Relaxed crystal structures

Ba2CuWO6 (I4/mmm), relaxed in r2SCAN+U:
{"group": "I4/mmm", "cell": {"a": 5.557, "c": 8.74}, "sites": [["Ba", "4d", 0, 0.5, 0.25], ["Cu", "2a", 0, 0, 0], ["W", "2b", 0, 0, 0.5], ["O", "4e", 0, 0, 0.2811], ["O", "8h", 0.2543, 0.2543, 0]]}

Ba2CuNbO6 (Fm-3m), relaxed in r2SCAN+U:
{"group": "Fm-3m", "cell": {"a": 8.067}, "sites": [["Cu", "4a", 0, 0, 0], ["Nb", "4b", 0.5, 0.5, 0.5], ["Ba", "8c", 0.25, 0.25, 0.25], ["O", "24e", 0.2529, 0, 0]]}

KLa2CuO4 (P-3m1), relaxed in r2SCAN+U:
{"group": "P-3m1", "cell": {"a": 3.774, "c": 11.901}, "sites": [["Cu", "1a", 0, 0, 0], ["K", "1b", 0, 0, 0.5], ["La", "2d", "1/3", "2/3", 0.241], ["O", "2c", 0, 0, 0.1524], ["O", "2d", "2/3", "1/3", 0.3406]]}

KY2CuO4 (P-3m1), relaxed in r2SCAN+U:
{"group": "P-3m1", "cell": {"a": 3.487, "c": 11.914}, "sites": [["Cu", "1a", 0, 0, 0], ["K", "1b", 0, 0, 0.5], ["Y", "2d", "1/3", "2/3", 0.2405], ["O", "2c", 0, 0, 0.1533], ["O", "2d", "2/3", "1/3", 0.3371]]}

KHo2CuO4 (P-3m1), relaxed in r2SCAN:
{"group": "P-3m1", "cell": {"a": 3.461, "c": 11.866}, "sites": [["Cu", "1a", 0, 0, 0], ["K", "1b", 0, 0, 0.5], ["Ho", "2d", "1/3", "2/3", 0.2398], ["O", "2c", 0, 0, 0.1527], ["O", "2d", "2/3", "1/3", 0.3362]]}

KDy2CuO4 (P-3m1), relaxed in r2SCAN+U:
{"group": "P-3m1", "cell": {"a": 3.483, "c": 11.914}, "sites": [["Cu", "1a", 0, 0, 0], ["K", "1b", 0, 0, 0.5], ["Dy", "2d", "1/3", "2/3", 0.2407], ["O", "2c", 0, 0, 0.1533], ["O", "2d", "2/3", "1/3", 0.3373]]}

KDy2CuO4 (P63/mmc), relaxed in r2SCAN+U:
{"group": "P6_3/mmc", "cell": {"a": 3.483, "c": 23.828}, "sites": [["K", "2a", 0, 0, 0], ["Cu", "2b", 0, 0, 0.25], ["Dy", "4f", "1/3", "2/3", 0.1297], ["O", "4e", 0, 0, 0.1734], ["O", "4f", "2/3", "1/3", 0.0814]]}

KDy2CuO4 (P2/m), relaxed in r2SCAN+U:
{"group": "P2/m", "cell": {"a": 6.094, "b": 3.455, "c": 6.662, "beta": 116.48}, "sites": [["Cu", "1a", 0, 0, 0], ["K", "1d", 0.5, 0, 0], ["Dy", "1f", 0, 0.5, 0.5], ["Dy", "1g", 0.5, 0, 0.5], ["O", "2m", 0.0626, 0, 0.2996], ["O", "2n", 0.5903, 0.5, 0.3296]]}
